Trigonal Mn2Co3Zn from first principles

This crystal was derived from Mn2Co3Ga (P-3m1; itself a constructed crystal) by replacing Ga by Zn.

Structure relaxed by PBEsol in the program VASP. Also run on that structure: r2SCAN (GPAW). Relaxed separately: the machine-learned potential MACE-MPA-0.

Computing times, on virtual CPUs of a shared Intel Xeon server
Method | k-points | One run
PBEsol (VASP) | 9×9×3 | not given
r2SCAN (GPAW) | 9×9×3 | 11 min on 8 CPUs
MACE-MPA-0 | n/a | under 1 s on 1 CPU
PBEsol+DMFT (w2dynamics) | 10×10×4 | not given
One run is the wall time to compute the 12-atom cell from scratch, at fixed geometry with those k-points, plus any analysis of its bands, orbitals and charges, which differs between methods. DMFT's k-points and times are for primitive cells, which can have fewer atoms, and one run covers its bands and all the iterations of its loop.

The formation energy's elemental references include antiferromagnetic fcc Mn. The density of states is a broadened average over interpolated bands, and can be 20% or more from the value at the Fermi level itself. The spins were started parallel, and another order may lie lower.

The crystal is trigonal (P-3m1). Its primitive cell in fractional coordinates:
a, b, c = 3.961, 3.961, 9.698 Å; α, β, γ = 90°, 90°, 120°
Mn 0 0 0
Mn 0 0 0.5
Mn 0.3333 0.6667 0.1712
Mn 0.6667 0.3333 0.8288
Co 0 0 0.2425
Co 0 0 0.7575
Co 0.3333 0.6667 0.4177
Co 0.6667 0.3333 0.5823
Co 0.3333 0.6667 0.9226
Co 0.6667 0.3333 0.0774
Zn 0.3333 0.6667 0.6685
Zn 0.6667 0.3333 0.3315

Property | PBEsol | MACE-MPA-0 | r2SCAN
Formation energy (eV/atom) | −0.003 | −0.033 | n/a
Spin moment per atom (μB) | 1.20 | n/a | 1.44
Volume per atom (Å³) | 10.98 | 11.81 | n/a
Bulk modulus (GPa) | n/a | 163 | n/a
Density of states within 0.4 eV of E_F (states/eV per atom) | 1.00 | n/a | 0.93

It has no band gap in PBEsol, and the states at the Fermi level are mainly Co d and Mn d. Dynamical mean-field theory (PBEsol+DMFT in w2dynamics; U = 7.3 eV and J = 0.88 eV on Co d; U = 6 eV and J = 0.76 eV on Mn d) describes the paramagnet at 600 K. Such results depend on U and J. The paramagnet is a bad metal, in which d electrons of Mn scatter too strongly to form quasiparticles, so it has no mass enhancement. It has unscreened d moments of up to 3.1 μB.

At 0 K, MACE-MPA-0 finds no imaginary vibration in a supercell of 48 atoms.